Relaxed structures: Si0.125Ge0.75Sn0.125/Si0.25Ge0.75 on Si0.25Ge0.75(001)

Each layer is strained to the substrate's lattice, and an alloy is one quasirandom cell.

A superlattice of the two layers (Ge73Si16Sn7), relaxed in r2SCAN:
96
Lattice="7.9139 0 0 0 7.9139 0 0 0 34.2694" pbc="T T T"
Ge 4.075 3.922 0.69
Ge 7.783 3.931 0.685
Sn 0.027 0.029 0.801
Ge 3.957 0.055 0.777
Sn 1.968 3.861 2.143
Ge 5.851 0.013 2.288
Si 2.094 0.107 2.254
Ge 5.93 3.94 2.268
Ge 5.9 1.952 3.729
Ge 5.912 5.956 3.693
Ge 2.024 1.897 3.796
Sn 1.985 6.018 3.757
Si 3.984 1.947 5.163
Ge 7.895 1.907 5.165
Ge 4.058 5.952 5.235
Ge 7.799 6.003 5.227
Ge 4.057 3.906 6.509
Ge 7.817 3.944 6.527
Ge 3.954 0.035 6.637
Si 7.913 0.01 6.655
Si 1.954 0.004 8.025
Ge 5.958 0.018 8.021
Ge 5.918 3.938 8.032
Sn 1.997 3.958 8.019
Ge 5.92 1.961 9.438
Ge 5.919 5.954 9.437
Ge 1.985 1.872 9.517
Ge 1.99 6.048 9.514
Ge 7.868 2.004 10.846
Ge 3.996 1.933 10.916
Ge 7.886 5.91 10.871
Ge 3.98 5.997 10.937
Ge 7.814 3.939 12.271
Ge 4.041 3.952 12.266
Ge 3.982 0.024 12.444
Sn 7.908 0.021 12.469
Sn 1.974 3.87 13.767
Ge 5.921 3.953 13.814
Si 2.093 0.106 13.882
Ge 5.844 7.911 13.991
Ge 5.888 2.013 15.337
Ge 5.908 5.894 15.337
Ge 2.038 1.9 15.415
Sn 1.993 6.022 15.388
Si 3.988 1.986 16.8
Ge 7.893 1.957 16.75
Ge 7.806 5.951 16.847
Ge 4.055 5.912 16.884
Ge 4.016 0.04 18.213
Ge 7.858 0.025 18.244
Ge 3.978 3.902 18.232
Ge 7.9 3.929 18.193
Ge 1.989 0.015 19.587
Ge 1.97 3.938 19.605
Ge 5.926 0.009 19.715
Ge 5.95 3.945 19.656
Ge 1.978 5.936 20.99
Si 5.938 5.915 21.022
Ge 1.996 1.976 21.051
Ge 5.921 1.998 21.112
Si 3.947 2.013 22.45
Ge 3.976 5.899 22.393
Ge 7.896 5.928 22.411
Ge 0.013 1.982 22.49
Ge 3.962 0.013 23.771
Si 3.932 3.945 23.797
Si 0.023 3.977 23.822
Si 7.91 7.89 23.798
Si 1.982 3.967 25.138
Ge 5.929 3.987 25.161
Ge 1.955 7.902 25.158
Ge 5.96 7.882 25.181
Ge 1.969 2.011 26.529
Ge 2 5.901 26.549
Ge 5.946 1.981 26.557
Si 5.914 5.932 26.574
Ge 3.953 1.977 27.943
Si 3.973 5.936 27.908
Ge 7.895 5.92 27.941
Ge 0.004 1.994 27.976
Ge 3.968 3.999 29.302
Ge 3.943 7.871 29.319
Ge 7.904 3.968 29.399
Ge 0.013 7.904 29.361
Ge 2.019 3.968 30.748
Ge 5.921 7.871 30.739
Ge 5.894 3.996 30.783
Ge 1.992 7.904 30.789
Ge 5.875 1.957 32.121
Ge 2.036 2.003 32.189
Ge 1.998 5.913 32.2
Si 5.914 5.954 32.166
Ge 7.875 2.035 33.478
Ge 7.868 5.88 33.53
Si 3.998 1.97 33.592
Ge 3.999 5.962 33.615
